Relaxed structures: I-42d ZnSnP2(100) on Pm-3m BaSnO3(100)

1 cell of ZnSnP2(100) on 4 of BaSnO3(100), with [010] along [011]; the film is strained by +3.6% and +3.3% in the plane and −3.7% along its normal. The learned potential PET-MAD placed the film on the substrate, for up to three pairs of terminations. DFT then relaxed up to 6 Å on each side of the interface, with the rest of the substrate held and the rest of the film rigid, and the same atoms of each slab alone.

The interface (20 Ba, 60 O, 32 P, 36 Sn and 16 Zn atoms), relaxed in r2SCAN+rVV10:
164
Lattice="4.1233 4.1233 0 -8.2465 8.2465 0 0 0 56" pbc="T T F"
O 2.059 2.06 7.143
O -2.065 6.183 7.143
O 2.059 6.183 7.143
O -2.065 10.307 7.143
Ba -4.122 4.122 7.267
Ba 0.001 4.122 7.267
Ba -8.245 8.245 7.267
Ba -4.122 8.245 7.267
O 0 2.06 9.204
Sn 2.06 2.059 9.182
O -2.061 4.122 9.204
O 2.062 4.122 9.204
O -4.123 6.183 9.204
Sn -2.063 6.183 9.182
O 0 6.183 9.204
Sn 2.061 6.183 9.182
O -6.184 8.245 9.204
O -2.061 8.245 9.204
O -4.123 10.306 9.204
Sn -2.063 10.306 9.182
O -2.063 2.062 11.253
O 2.061 2.062 11.253
Ba -0.003 4.12 11.282
Ba 4.121 4.12 11.282
O -6.186 6.185 11.253
O -2.063 6.185 11.253
Ba -4.126 8.244 11.282
Ba -0.002 8.244 11.282
Sn -2.062 2.062 13.316
O 0 2.062 13.316
Sn 2.062 2.062 13.316
O -2.062 4.123 13.316
O 2.062 4.123 13.316
Sn -6.185 6.185 13.316
O -4.123 6.185 13.316
Sn -2.062 6.185 13.316
O 0 6.185 13.316
O -6.185 8.246 13.316
O -2.062 8.246 13.316
O -4.123 10.308 13.316
Ba 0 0 15.378
O -2.062 2.062 15.378
O 2.062 2.062 15.378
Ba -4.123 4.123 15.378
Ba 0 4.123 15.378
O -6.185 6.185 15.378
O -2.062 6.185 15.378
Ba -4.123 8.246 15.378
Sn -2.062 2.062 17.439
O 0 2.062 17.439
Sn 2.062 2.062 17.439
O -2.062 4.123 17.439
O 2.062 4.123 17.439
Sn -6.185 6.185 17.439
O -4.123 6.185 17.439
Sn -2.062 6.185 17.439
O 0 6.185 17.439
O -6.185 8.246 17.439
O -2.062 8.246 17.439
O -4.123 10.308 17.439
Ba 0 0 19.501
O -2.062 2.062 19.501
O 2.062 2.062 19.501
Ba -4.123 4.123 19.501
Ba 0 4.123 19.501
O -6.185 6.185 19.501
O -2.062 6.185 19.501
Ba -4.123 8.246 19.501
O -6.195 8.248 21.446
O -0.009 2.065 21.535
Sn -6.193 10.281 21.542
O -2.093 4.122 21.575
O 2.049 4.095 21.604
Sn -6.175 6.218 21.561
O -4.117 6.218 21.574
Sn -2.058 6.185 21.585
O -0.003 6.164 21.555
Sn 2.049 6.184 21.563
O -2.039 8.277 21.637
O -4.122 10.3 21.552
Ba 4.049 4.119 23.513
O -2.029 2.05 23.621
Ba -0.046 4.11 23.622
O -6.203 6.436 23.647
Ba -4.035 8.272 23.578
O -6.189 10.051 23.604
Ba -4.125 4.127 23.683
O -2.035 6.185 23.653
O 1.915 3.981 25.509
O -4.189 6.237 25.512
O -4.126 10.524 25.52
O -2.068 4.065 25.587
O 0.043 6.147 25.614
O -2.146 8.296 25.588
Sn -6.156 10.267 25.622
O 0.071 1.816 25.652
Sn 2.091 5.935 25.691
Sn -6.186 6.533 25.717
Sn -2.076 6.199 25.789
O -5.834 8.43 26.491
P -2.011 3.814 27.241
P -2.326 8.72 27.207
Zn -4.521 8.293 28.042
Sn 0.255 4.338 28.363
Sn -0.161 8.302 28.418
Zn 3.084 4.296 28.751
P -4.619 10.365 29.417
P -4.438 6.445 29.589
P -0.503 2.206 29.71
P -0.392 6.29 29.905
Sn -2.483 10.429 30.937
Sn 1.627 2.098 31.04
Zn -2.496 6.355 31.016
Zn 1.65 6.318 31.11
P -2.475 4.272 32.26
P 1.737 4.267 32.385
P -2.556 8.315 32.368
P -6.596 8.321 32.517
Sn -0.417 4.203 33.74
Zn 3.707 4.202 33.738
Zn -4.53 8.318 33.74
Sn -0.407 8.318 33.742
P -4.536 10.384 34.961
P -0.488 2.058 35.094
P -4.459 6.339 35.096
P -0.411 6.259 35.228
Zn -2.478 6.264 36.45
Sn 1.654 2.133 36.454
Zn 1.655 6.256 36.452
Sn -2.479 10.388 36.452
P -2.475 4.199 37.673
P 1.726 4.278 37.808
P -2.55 8.243 37.806
P -6.596 8.321 37.94
Sn -0.417 4.203 39.164
Zn 3.707 4.202 39.161
Zn -4.53 8.318 39.164
Sn -0.407 8.318 39.166
P -4.536 10.384 40.385
P -0.488 2.058 40.518
P -4.459 6.339 40.52
P -0.411 6.259 40.652
Sn 1.654 2.133 41.877
Zn -2.478 6.264 41.873
Zn 1.655 6.256 41.876
Sn -2.479 10.388 41.876
P -2.475 4.199 43.097
P 1.726 4.278 43.232
P -2.55 8.243 43.23
P -6.596 8.321 43.364
Zn -4.562 8.28 44.53
Zn 3.707 4.191 44.594
Sn -0.426 4.265 44.587
Sn -0.366 8.378 44.635
P -4.59 10.296 45.67
P -0.412 2.152 45.914
P -4.607 6.391 46.022
P -0.365 6.296 46.209
Zn -2.546 7.123 46.895
Zn 1.837 5.644 47.124
Sn 1.713 1.923 47.328
Sn -2.72 9.947 47.352
P 2.59 4.014 48.664
P -7.593 8.056 48.726

The strained slab of I-42d ZnSnP2(100) alone (32 P, 16 Sn and 16 Zn atoms), relaxed in r2SCAN+rVV10:
64
Lattice="4.1233 4.1233 0 -8.2465 8.2465 0 0 0 35.84" pbc="T T F"
P -2.152 5.318 6.999
P -2.216 7.549 7.064
Sn -4.269 4.299 8.425
Sn 0.038 4.585 8.416
Zn -3.832 8.289 8.611
Zn 2.856 4.415 8.817
P -4.537 10.479 9.479
P -0.512 2.337 9.694
P -4.497 6.421 9.819
P -0.271 6.473 10.079
Sn 1.634 2.196 11.056
Zn -2.424 6.436 11.126
Sn -2.514 10.559 11.114
Zn 1.762 6.427 11.226
P -2.419 4.382 12.379
P 1.78 4.354 12.465
P -2.542 8.414 12.486
P -6.56 8.468 12.623
Zn 3.743 4.349 13.845
Sn -0.382 4.35 13.847
Zn -4.494 8.464 13.848
Sn -0.372 8.465 13.849
P -4.501 10.531 15.068
P -0.452 2.205 15.201
P -4.423 6.486 15.203
P -0.376 6.406 15.335
Sn 1.69 2.28 16.561
Zn -2.442 6.411 16.556
Zn 1.691 6.403 16.559
Sn -2.443 10.535 16.559
P -2.439 4.346 17.78
P 1.762 4.425 17.915
P -2.514 8.39 17.913
P -6.56 8.468 18.047
Zn 3.743 4.349 19.268
Sn -0.382 4.35 19.271
Zn -4.494 8.464 19.271
Sn -0.372 8.465 19.273
P -4.501 10.531 20.492
P -0.452 2.205 20.625
P -4.423 6.486 20.627
P -0.376 6.406 20.759
Sn 1.69 2.28 21.984
Zn -2.442 6.411 21.98
Zn 1.691 6.403 21.983
Sn -2.443 10.535 21.983
P -2.439 4.346 23.204
P 1.762 4.425 23.339
P -2.514 8.39 23.337
P -6.56 8.468 23.471
Zn -4.526 8.427 24.637
Zn 3.742 4.338 24.701
Sn -0.391 4.412 24.694
Sn -0.331 8.525 24.742
P -4.554 10.444 25.777
P -0.377 2.299 26.021
P -4.571 6.538 26.129
P -0.329 6.443 26.316
Zn -2.51 7.27 27.002
Zn 1.872 5.791 27.231
Sn 1.748 2.07 27.435
Sn -2.684 10.095 27.459
P 2.626 4.161 28.771
P -7.557 8.203 28.833

The interface (20 Ba, 60 O, 32 P, 36 Sn and 16 Zn atoms), relaxed in r2SCAN+rVV10:
164
Lattice="4.1233 4.1233 0 -8.2465 8.2465 0 0 0 56" pbc="T T F"
O -0.001 2.059 6.994
Sn 2.06 2.06 7.012
O -2.059 4.122 6.994
O 2.064 4.122 6.994
O -4.124 6.182 6.994
Sn -2.063 6.184 7.012
O -0.001 6.182 6.994
Sn 2.06 6.184 7.012
O -6.182 8.245 6.994
O -2.059 8.245 6.994
O -4.124 10.306 6.994
Sn -2.063 10.307 7.012
O 2.062 2.061 9.039
Ba -0.002 4.12 8.985
O -2.062 6.184 9.039
O 2.062 6.184 9.039
Ba -4.125 8.243 8.985
Ba -0.002 8.243 8.985
O -2.062 10.307 9.039
Ba -4.125 12.366 8.985
O 0.001 2.061 11.095
O -2.059 4.122 11.095
O 2.064 4.122 11.095
O -4.122 6.184 11.095
Sn -2.061 6.183 11.1
O 0.001 6.184 11.095
Sn 2.062 6.183 11.1
O -6.183 8.245 11.095
O -2.059 8.245 11.095
Sn -6.184 10.306 11.1
O -4.123 10.308 11.095
Sn -2.061 10.306 11.1
Ba 0 0 13.155
O -2.062 2.062 13.155
O 2.062 2.062 13.155
Ba -4.123 4.123 13.155
Ba 0 4.123 13.155
O -6.185 6.185 13.155
O -2.062 6.185 13.155
Ba -4.123 8.246 13.155
Sn -2.062 2.062 15.217
O 0 2.062 15.217
Sn 2.062 2.062 15.217
O -2.062 4.123 15.217
O 2.062 4.123 15.217
Sn -6.185 6.185 15.217
O -4.123 6.185 15.217
Sn -2.062 6.185 15.217
O 0 6.185 15.217
O -6.185 8.246 15.217
O -2.062 8.246 15.217
O -4.123 10.308 15.217
Ba 0 0 17.278
O -2.062 2.062 17.278
O 2.062 2.062 17.278
Ba -4.123 4.123 17.278
Ba 0 4.123 17.278
O -6.185 6.185 17.278
O -2.062 6.185 17.278
Ba -4.123 8.246 17.278
Sn -2.062 2.062 19.34
O 0 2.062 19.34
Sn 2.062 2.062 19.34
O -2.062 4.123 19.34
O 2.062 4.123 19.34
Sn -6.185 6.185 19.34
O -4.123 6.185 19.34
Sn -2.062 6.185 19.34
O 0 6.185 19.34
O -6.185 8.246 19.34
O -2.062 8.246 19.34
O -4.123 10.308 19.34
Ba 0.007 8.236 21.338
Ba 0.008 4.113 21.37
Ba 4.113 4.131 21.376
O -6.143 6.161 21.435
O -2.101 6.229 21.419
O 2.01 6.221 21.416
Ba -4.139 8.264 21.353
O -6.147 10.256 21.426
O -0.004 2.073 23.404
O 2.05 4.133 23.408
Sn -2.08 6.194 23.449
Sn -2.068 2.07 23.468
Sn 2.053 2.07 23.488
O -2.091 4.158 23.492
O -4.103 10.291 23.533
Sn -2.063 10.299 23.477
O -0.04 6.177 23.569
O -6.214 8.214 23.605
O -2.046 8.235 23.648
O -4.128 6.211 23.692
O -1.989 2.067 25.493
O 2.034 2.15 25.513
Ba -4.024 4.04 25.465
Ba 0.064 4.039 25.492
Ba 3.972 4.267 25.487
Ba -4.26 8.415 25.546
O -2.111 10.038 25.747
O -2.03 5.871 25.814
P -6.391 6.65 27.23
P -2.064 6.578 27.312
Sn -4.326 5.938 28.609
Sn 0.244 6.109 28.591
Zn -3.866 10.052 28.772
Zn -1.173 1.919 29.138
P 3.788 3.917 29.748
P -0.402 3.967 29.903
P -4.312 8.118 29.942
P -0.309 8.07 30.154
Sn 1.716 3.896 31.294
Zn -2.369 3.982 31.338
Sn -6.486 8.098 31.269
Zn -2.358 8.101 31.341
P -2.355 6.029 32.547
P 1.843 6.065 32.647
P -2.438 10.088 32.659
P 1.767 1.88 32.801
Zn -0.3 1.885 34.022
Sn -4.414 6 34.026
Sn -0.301 6.009 34.025
Zn -4.413 10.123 34.025
P 3.827 3.943 35.246
P -0.371 3.863 35.379
P -4.342 8.145 35.381
P -0.294 8.065 35.513
Zn -2.352 3.938 36.737
Sn 1.771 3.939 36.738
Sn -6.486 8.07 36.737
Zn -2.361 8.069 36.734
P -2.358 6.004 37.958
P 1.843 6.083 38.093
P -2.433 10.048 38.091
P 1.767 1.88 38.225
Zn -0.3 1.885 39.446
Sn -0.301 6.009 39.449
Zn -4.413 10.123 39.449
Sn -4.414 6 39.45
P 3.827 3.943 40.67
P -0.371 3.863 40.803
P -4.342 8.145 40.804
P -0.294 8.065 40.937
Zn -2.352 3.938 42.161
Sn 1.771 3.939 42.162
Sn -6.486 8.07 42.161
Zn -2.361 8.069 42.158
P -2.358 6.004 43.382
P 1.843 6.083 43.516
P -2.433 10.048 43.515
P 1.767 1.88 43.649
Zn -4.445 10.085 44.815
Zn -0.3 1.873 44.879
Sn -4.373 6.06 44.92
Sn -0.31 6.07 44.872
P 3.773 3.855 45.955
P -0.295 3.957 46.198
P -4.49 8.197 46.307
P -0.248 8.102 46.494
Zn -2.429 8.928 47.18
Zn -2.17 3.326 47.409
Sn 1.829 3.728 47.612
Sn -6.726 7.63 47.636
P -1.416 1.696 48.949
P 0.77 1.615 49.01
